Relaxed crystal structures

Cs2Na3TlO4 (Ibam), relaxed in r2SCAN:
{"group": "Ibam", "cell": {"a": 5.705, "b": 11.279, "c": 12.444}, "sites": [["Tl", "4a", 0, 0, 0.25], ["Na", "4b", 0.5, 0, 0.25], ["Na", "8g", 0, 0.2594, 0.25], ["Cs", "8j", 0.2511, 0.3743, 0], ["O", "16k", 0.2333, 0.1198, 0.1632]]}

K4LiTlO4 (I222), relaxed in r2SCAN:
{"group": "I222", "cell": {"a": 6.138, "b": 10.459, "c": 5.577}, "sites": [["Tl", "2a", 0, 0, 0], ["Li", "2c", 0, 0, 0.5], ["K", "8k", 0.1334, 0.3484, 0.2316], ["O", "8k", 0.1996, 0.0994, 0.2623]]}

K4NaTlO4 (I222), relaxed in r2SCAN:
{"group": "I222", "cell": {"a": 6.337, "b": 10.35, "c": 5.894}, "sites": [["Tl", "2a", 0, 0, 0], ["Na", "2c", 0, 0, 0.5], ["K", "8k", 0.1208, 0.349, 0.2477], ["O", "8k", 0.2117, 0.102, 0.2312]]}

K2Na3TlO4 (P21/m), relaxed in r2SCAN:
{"group": "P2_1/m", "cell": {"a": 6.63, "b": 7.624, "c": 6.58, "beta": 89.63}, "sites": [["Tl", "2e", 0.3259, 0.25, 0.6316], ["Na", "2e", 0.6671, 0.25, 0.3522], ["Na", "4f", 0.1644, -0.0159, 0.3559], ["K", "2e", 0.0002, 0.25, 0.0227], ["K", "2b", 0.5, 0, 0], ["O", "2e", 0.3233, 0.25, 0.295], ["O", "2e", 0.6411, 0.25, 0.7264], ["O", "4f", 0.17, 0.0118, 0.7318]]}

Rb2Na3TlO4 (P21/m), relaxed in r2SCAN:
{"group": "P2_1/m", "cell": {"a": 6.679, "b": 7.697, "c": 6.904, "beta": 89.61}, "sites": [["Tl", "2e", 0.3255, 0.25, 0.6251], ["Na", "2e", 0.6666, 0.25, 0.3607], ["Na", "4f", 0.1648, -0.0161, 0.3644], ["Rb", "2e", -0.0015, 0.25, 0.0227], ["Rb", "2b", 0.5, 0, 0], ["O", "2e", 0.3229, 0.25, 0.304], ["O", "2e", 0.6402, 0.25, 0.7124], ["O", "4f", 0.1702, 0.0131, 0.719]]}

Cs2K3TlO4 (P21/m), relaxed in r2SCAN:
{"group": "P2_1/m", "cell": {"a": 7.508, "b": 8.373, "c": 7.319, "beta": 88.23}, "sites": [["Tl", "2e", 0.3078, 0.25, 0.6367], ["K", "2e", 0.6398, 0.25, 0.3476], ["K", "4f", 0.1664, -0.0333, 0.3655], ["Cs", "2e", 0.0188, 0.25, 0.0461], ["Cs", "2b", 0.5, 0, 0], ["O", "2e", 0.2975, 0.25, 0.3309], ["O", "2e", 0.589, 0.25, 0.7102], ["O", "4f", 0.1763, 0.0301, 0.7369]]}
